Relaxed surfaces of Ga2Se5 (C2)

Miller indices refer to the conventional cell with roughly a = 12.9 Å, b = 3.8 Å, c = 9.2 Å, beta = 127.0°. A slab's termination, or an adsorbate's site, needn't be the most stable one. Unless it was free, the lattice is the bulk crystal's, which may come from another functional.

A (20-1) slab (4 Ga and 10 Se atoms), relaxed in r2SCAN:
14
Lattice="3.8638 0 0 1.9319 7.6258 0 0 0 23.87" pbc="T T F"
Se 3.797 1.447 6.978
Se 1.936 5.09 7.229
Ga 3.874 3.654 7.783
Se 2.299 0.72 8.744
Ga 1.944 5.413 9.688
Se 3.867 3.972 10.244
Se 5.736 7.617 10.506
Se 1.873 2.164 13.364
Se 3.867 5.81 13.626
Ga 1.944 4.368 14.182
Se 0.367 1.436 15.126
Ga 3.874 6.128 16.087
Se 1.936 4.691 16.641
Se 1.866 0.708 16.892

A (10-1) slab (12 Ga and 30 Se atoms), relaxed in r2SCAN with the first 16 atoms held:
42
Lattice="7.7276 0 0 0 10.5172 0 0 0 27.8655" pbc="T T F"
Se 2.296 4.467 11.612
Se 6.16 4.467 11.612
Se 3.863 0.969 12.396
Se 7.726 0.969 12.396
Se 3.811 4.968 13.451
Se 7.675 4.968 13.451
Ga 1.939 0.159 13.713
Ga 5.803 0.159 13.713
Ga 0.007 2.724 14.152
Ga 3.871 2.724 14.152
Se 1.879 8.433 14.415
Se 5.743 8.433 14.415
Se 1.931 1.914 15.469
Se 5.795 1.914 15.469
Se 0.364 8.934 16.254
Se 4.228 8.934 16.254
Se 7.711 0.161 7.5
Se 1.922 7.018 7.754
Se 5.783 7.021 7.755
Se 1.892 0.497 8.831
Se 5.813 0.503 8.844
Ga 3.861 6.216 9.07
Ga 7.723 6.211 9.066
Ga 1.925 8.769 9.517
Ga 5.773 8.772 9.519
Se 3.804 3.974 9.771
Se 7.664 3.968 9.767
Se 3.848 7.963 10.842
Se 7.712 7.966 10.819
Se 1.917 5.435 17.047
Se 5.78 5.437 17.023
Se 1.868 9.433 18.099
Se 5.737 9.427 18.094
Ga 3.857 4.631 18.349
Ga 7.704 4.629 18.346
Ga 1.928 7.19 18.799
Ga 5.793 7.185 18.796
Se 0.017 2.38 19.019
Se 3.824 2.386 19.037
Se 3.854 6.384 20.111
Se 7.715 6.379 20.11
Se 1.914 2.722 20.365

A (001) slab (8 Ga and 20 Se atoms), relaxed in r2SCAN with the first 10 atoms held:
28
Lattice="6.7255 0 0 2.2198 7.402 0 0 0 29.0964" pbc="T T F"
Ga 5.313 0.416 11.531
Ga 6.422 4.117 11.531
Se 4.324 0.776 13.634
Se 5.434 4.477 13.634
Se 6.361 1.746 14.548
Se 7.471 5.447 14.548
Se 1.912 3.516 15.462
Se 3.022 7.217 15.462
Ga 6.505 0.058 17.565
Ga 7.615 3.759 17.565
Se 2.636 7.271 7.239
Se 2.128 1.346 7.884
Se 3.267 5.107 7.9
Ga 1.159 1.682 9.991
Se 5.496 2.387 10.034
Ga 2.263 5.366 10.006
Se 6.615 6.083 10.039
Se 2.084 3.405 11.5
Se 3.186 7.124 11.48
Se 4.131 0.775 17.621
Se 5.234 4.491 17.6
Se 0.703 1.808 19.058
Ga 5.056 2.529 19.095
Se 1.822 5.504 19.062
Ga 6.161 6.214 19.108
Se 4.055 2.789 21.199
Se 5.194 6.55 21.218
Se 4.687 0.625 21.86
